Relaxed point defects in Sr11Bi10 (Immm)

Each is one defect in a periodic cell, named by the atoms that it adds and removes. Nearby atoms may have rearranged, and its site needn't be the most stable one. Unless it was free, the lattice is the bulk crystal's, which may come from another functional.

One Sr vacancy (Bi40Sr43), relaxed in r2SCAN+rVV10:
83
Lattice="-12.6597 0 0 -12.6597 -13.0001 0 -25.3194 0 18.3595" pbc="T T T"
Bi -17.17 -12.996 0
Bi -21.121 -12.615 0
Sr -14.396 -11.24 0
Bi -9.572 -9.726 0
Bi -12.429 -8.613 0
Bi -17.18 -8.288 0
Bi -17.748 -5.264 0
Bi -8.087 -4.582 0
Bi -12.701 -4.547 0
Sr -2.52 -2.524 0
Sr -10.945 -1.773 0
Sr -18.949 -10.813 1.913
Sr -14.747 -6.542 1.902
Sr -10.603 -6.402 1.898
Sr -6.469 -2.044 1.916
Bi -12.772 -0.061 2.486
Sr -19.022 -6.454 3.012
Bi -16.357 -9.171 3.234
Bi -21.527 -9.024 3.226
Bi -16.481 -3.838 3.205
Bi -9.016 -3.746 3.214
Sr -22.225 -12.849 3.465
Sr -25.301 -9.732 3.48
Sr -12.74 -3.275 3.515
Sr -15.917 -0.026 3.516
Bi -19.072 -12.951 4.602
Bi -12.695 -6.493 4.564
Sr -18.969 -9.74 5.727
Sr -22.21 -6.383 5.717
Sr -15.858 -6.447 5.705
Sr -19.051 -3.184 5.706
Bi -15.375 -2.708 5.935
Bi -27.92 -10.326 6.039
Bi -22.717 -10.22 5.955
Bi -22.788 -2.613 6.015
Sr -12.719 -0.008 6.259
Bi -19.031 -6.462 6.864
Sr -29.63 -12.997 7.285
Sr -33.786 -12.947 7.299
Sr -25.34 -8.491 7.284
Sr -25.388 -4.399 7.285
Bi -26.822 -11.169 9.18
Bi -23.809 -11.107 9.18
Bi -31.687 -11.005 9.18
Sr -29.584 -8.608 9.18
Sr -21.107 -8.573 9.18
Bi -27.287 -6.457 9.18
Bi -23.44 -6.439 9.18
Sr -21.108 -4.324 9.18
Sr -16.882 -4.247 9.18
Bi -19.047 -1.907 9.18
Bi -23.824 -1.832 9.18
Bi -26.791 -1.639 9.18
Sr -29.63 -12.997 11.074
Sr -33.786 -12.947 11.06
Sr -25.34 -8.491 11.076
Sr -25.388 -4.399 11.075
Bi -31.69 -6.462 11.495
Sr -25.379 -0.008 12.1
Bi -27.92 -10.326 12.321
Bi -22.788 -2.613 12.345
Bi -35.377 -10.22 12.405
Bi -28.035 -2.708 12.424
Sr -31.628 -9.74 12.633
Sr -34.87 -6.383 12.642
Sr -28.517 -6.447 12.654
Sr -31.711 -3.184 12.653
Bi -31.731 -12.951 13.758
Bi -25.354 -6.493 13.795
Sr -25.4 -3.275 14.844
Sr -28.576 -0.026 14.843
Sr -34.885 -12.849 14.894
Sr -37.961 -9.732 14.879
Bi -41.677 -9.171 15.125
Bi -34.187 -9.024 15.134
Bi -34.336 -3.746 15.145
Bi -29.141 -3.838 15.155
Sr -31.682 -6.454 15.347
Bi -25.431 -0.061 15.873
Sr -44.269 -10.813 16.447
Sr -31.789 -2.044 16.443
Sr -40.066 -6.542 16.457
Sr -35.923 -6.402 16.461

One Bi vacancy (Bi39Sr44), relaxed in r2SCAN+rVV10:
83
Lattice="-12.6597 0 0 -12.6597 -13.0001 0 -25.3194 0 18.3595" pbc="T T T"
Bi -20.906 -12.952 0
Sr -10.7 -10.956 0
Sr -14.86 -10.74 0
Bi -12.631 -8.452 0
Bi -17.382 -8.254 0
Bi -17.699 -5.222 0
Bi -8.045 -4.766 0
Bi -12.711 -4.539 0
Sr -10.516 -2.203 0
Sr -2.07 -2.088 0
Bi -4.47 -0.01 0
Sr -19.025 -10.896 1.915
Sr -14.773 -6.533 1.871
Sr -10.642 -6.497 1.894
Sr -6.393 -2.128 1.89
Bi -25.353 -12.997 2.303
Sr -19.06 -6.541 2.983
Bi -21.618 -9.157 3.163
Bi -16.407 -9.189 3.205
Bi -16.423 -3.832 3.203
Bi -8.989 -3.827 3.199
Sr -22.179 -12.996 3.484
Sr -25.35 -9.72 3.481
Sr -12.703 -3.272 3.48
Sr -15.866 -0.004 3.485
Bi -12.703 -6.494 4.565
Bi -6.366 -0.005 4.599
Sr -19.013 -9.778 5.699
Sr -22.203 -6.494 5.685
Sr -15.856 -6.471 5.677
Sr -19.022 -3.224 5.688
Bi -22.7 -10.249 5.924
Bi -15.315 -2.691 5.923
Bi -27.933 -10.336 6.005
Bi -22.76 -2.652 5.993
Sr -25.343 -12.996 6.27
Bi -19.026 -6.5 6.852
Sr -33.762 -12.987 7.289
Sr -25.346 -8.536 7.271
Sr -25.356 -4.418 7.268
Sr -16.943 -0.004 7.279
Bi -26.886 -11.157 9.18
Bi -23.891 -11.206 9.18
Bi -31.661 -11.037 9.18
Sr -21.25 -8.755 9.18
Sr -29.719 -8.493 9.18
Bi -27.262 -6.496 9.18
Bi -23.443 -6.461 9.18
Sr -20.962 -4.492 9.18
Sr -16.724 -4.143 9.18
Bi -23.747 -1.864 9.18
Bi -19.037 -1.944 9.18
Bi -26.712 -1.665 9.18
Sr -33.762 -12.987 11.071
Sr -25.346 -8.536 11.089
Sr -25.356 -4.418 11.091
Sr -16.943 -0.004 11.081
Bi -31.686 -6.5 11.508
Sr -38.003 -12.996 12.09
Bi -27.933 -10.336 12.355
Bi -35.36 -10.249 12.435
Bi -27.975 -2.691 12.437
Bi -22.76 -2.652 12.366
Sr -31.673 -9.778 12.66
Sr -34.863 -6.494 12.675
Sr -28.516 -6.471 12.682
Sr -31.682 -3.224 12.672
Bi -25.363 -6.494 13.795
Bi -19.026 -0.005 13.76
Sr -34.839 -12.996 14.875
Sr -38.01 -9.72 14.878
Sr -25.362 -3.272 14.879
Sr -28.526 -0.004 14.875
Bi -41.727 -9.189 15.155
Bi -34.278 -9.157 15.197
Bi -34.308 -3.827 15.16
Bi -29.083 -3.832 15.156
Sr -31.72 -6.541 15.376
Bi -38.013 -12.997 16.056
Sr -44.344 -10.896 16.444
Sr -40.092 -6.533 16.488
Sr -35.962 -6.497 16.466
Sr -31.712 -2.128 16.47
